Relaxed structures from a DFT study of these cases:
- Si2H6 adsorbed on Si0.5Ge0.5(100)-(2×1), with one H on each dimer atom
- the reaction Ge-H* + Si2H6 → Ge-SiH2(SiH3)* + H2 on Si0.5Ge0.5(100)-(2×1), with one H on each dimer atom
- the reaction Si2H6 → SiH2(SiH3)* + H* (opening one of the surface's Si-Ge bonds) on Si0.5Ge0.5(100)-(2×1), with one H on each dimer atom
- the reaction Ge-H* + Si2H6 → Ge-SiH3* + SiH4 on Si0.5Ge0.5(100)-(2×1), with one H on each dimer atom
- the reaction Si-H* + Si2H6 → Si-SiH2(SiH3)* + H2 on Si0.5Ge0.5(100)-(2×1), with one H on each dimer atom

They can include metastable forms and reference structures, such as a clean host or a free molecule. Learned potentials proposed many of the starting structures, and made any amorphous part.

A slab (Ge28H26Si29), relaxed in r2SCAN+rVV10 with the first 32 atoms held:
83
Lattice="11.0667 0 0 0 11.0667 0 0 0 30" pbc="T T F"
H 3.598 0.842 6.015
H 9.121 0.841 6.006
H 4.704 1.916 6.021
H 10.257 1.954 6.036
H 0.807 3.582 6.037
H 6.372 3.599 6.017
H 1.93 4.685 6.029
H 7.483 4.721 6.046
H 9.133 6.326 6.044
H 3.584 6.371 6
H 4.724 7.488 6.036
H 10.237 7.505 6.044
H 0.831 9.102 6.049
H 6.342 9.119 6.042
H 1.928 10.234 6.017
H 7.467 10.225 6.018
Ge 2.767 0 6.959
Ge 8.3 0 6.959
Si 0 2.767 6.959
Ge 5.533 2.767 6.959
Ge 2.767 5.533 6.959
Si 8.3 5.533 6.959
Si 0 8.3 6.959
Si 5.533 8.3 6.959
Si 1.383 1.383 8.343
Ge 6.917 1.383 8.343
Si 4.15 4.15 8.343
Ge 9.683 4.15 8.343
Si 1.383 6.917 8.343
Si 6.917 6.917 8.343
Ge 4.15 9.683 8.343
Ge 9.683 9.683 8.343
Si 2.723 2.808 9.675
Si 0.049 5.512 9.704
Ge 5.534 5.533 9.721
Ge 2.753 8.277 9.743
Si 8.26 8.303 9.689
Si 5.549 11.047 9.715
Ge 11.065 0.045 9.761
Ge 8.332 2.739 9.787
Ge 4.115 1.384 10.985
Ge 9.665 6.901 10.988
Si 1.365 4.126 11.137
Si 6.934 4.162 11.061
Si 1.395 9.701 11.058
Si 9.716 1.398 11.231
Ge 4.165 6.92 11.222
Ge 6.908 9.666 11.17
Ge 5.533 2.776 12.363
Si 8.281 5.543 12.359
Ge 11.053 8.324 12.366
Si 2.769 11.057 12.359
Si 0.036 2.762 12.585
Ge 2.731 5.49 12.614
Si 5.54 8.305 12.643
Ge 8.343 11.057 12.64
Si 1.459 1.285 13.829
Si 6.993 6.838 13.849
Si 4.086 9.776 13.841
Ge 6.831 1.443 13.928
Ge 4.225 4.074 13.95
Ge 9.629 4.237 13.854
Ge 1.289 6.985 13.927
Si 9.784 9.605 13.92
Si 4.999 0.459 15.115
Si 6.068 5.072 15.113
Si 10.528 6.049 15.136
Ge 8.802 7.779 15.128
Ge 2.27 8.873 15.125
Si 0.515 10.587 15.079
Ge 3.261 2.177 15.152
Ge 7.781 3.318 15.185
H 5.352 0.043 16.504
H 5.724 5.482 16.507
H 10.872 5.657 16.534
H 0.178 10.991 16.476
H 2.836 2.518 16.589
H 8.375 8.145 16.559
H 2.667 8.532 16.571
H 9.473 1.748 17.386
Si 8.395 2.769 17.409
H 7.225 2.223 18.142
H 8.886 3.976 18.121

A slab (Ge28H28Si30), relaxed in r2SCAN+rVV10 with the first 32 atoms held:
86
Lattice="11.0667 0 0 0 11.0667 0 0 0 30" pbc="T T F"
H 3.598 0.842 6.015
H 9.121 0.841 6.006
H 4.704 1.916 6.021
H 10.257 1.954 6.036
H 0.807 3.582 6.037
H 6.372 3.599 6.017
H 1.93 4.685 6.029
H 7.483 4.721 6.046
H 9.133 6.326 6.044
H 3.584 6.371 6
H 4.724 7.488 6.036
H 10.237 7.505 6.044
H 0.831 9.102 6.049
H 6.342 9.119 6.042
H 1.928 10.234 6.017
H 7.467 10.225 6.018
Ge 2.767 0 6.959
Ge 8.3 0 6.959
Si 0 2.767 6.959
Ge 5.533 2.767 6.959
Ge 2.767 5.533 6.959
Si 8.3 5.533 6.959
Si 0 8.3 6.959
Si 5.533 8.3 6.959
Si 1.383 1.383 8.343
Ge 6.917 1.383 8.343
Si 4.15 4.15 8.343
Ge 9.683 4.15 8.343
Si 1.383 6.917 8.343
Si 6.917 6.917 8.343
Ge 4.15 9.683 8.343
Ge 9.683 9.683 8.343
Si 2.726 2.807 9.674
Si 0.052 5.512 9.703
Ge 5.53 5.535 9.719
Ge 2.754 8.278 9.744
Si 8.258 8.304 9.687
Si 5.55 11.047 9.716
Ge 11.064 0.044 9.76
Ge 8.332 2.739 9.788
Ge 4.118 1.385 10.986
Ge 9.666 6.902 10.982
Si 1.371 4.128 11.134
Si 6.927 4.162 11.054
Si 1.395 9.702 11.059
Si 9.715 1.394 11.231
Ge 4.165 6.92 11.225
Ge 6.907 9.665 11.17
Si 8.271 5.548 12.341
Ge 5.535 2.775 12.367
Ge 11.053 8.321 12.365
Si 2.768 11.06 12.357
Si 0.039 2.763 12.574
Ge 2.733 5.49 12.62
Si 5.542 8.306 12.646
Ge 8.341 11.052 12.64
Si 1.458 1.291 13.825
Ge 9.629 4.246 13.818
Si 6.997 6.835 13.847
Si 4.082 9.778 13.835
Ge 6.83 1.436 13.932
Ge 1.284 6.98 13.929
Si 9.784 9.601 13.919
Ge 4.231 4.078 13.956
Si 4.995 0.458 15.113
Ge 3.259 2.18 15.149
Ge 7.792 3.323 15.145
Si 6.079 5.071 15.115
Ge 8.813 7.767 15.132
Ge 2.264 8.879 15.118
Si 0.511 10.594 15.072
Si 10.535 6.02 15.151
H 5.345 0.042 16.503
H 5.756 5.48 16.513
H 0.169 11.003 16.466
H 2.831 2.519 16.587
H 8.208 2.984 16.587
H 8.383 8.135 16.561
H 2.67 8.559 16.564
H 3.099 5.632 16.704
H 11.047 3.593 17.032
Si 0.036 5.071 17.223
Si 2.208 5.622 17.896
H 10.117 5.423 18.281
H 2.245 6.964 18.528
H 2.726 4.621 18.865
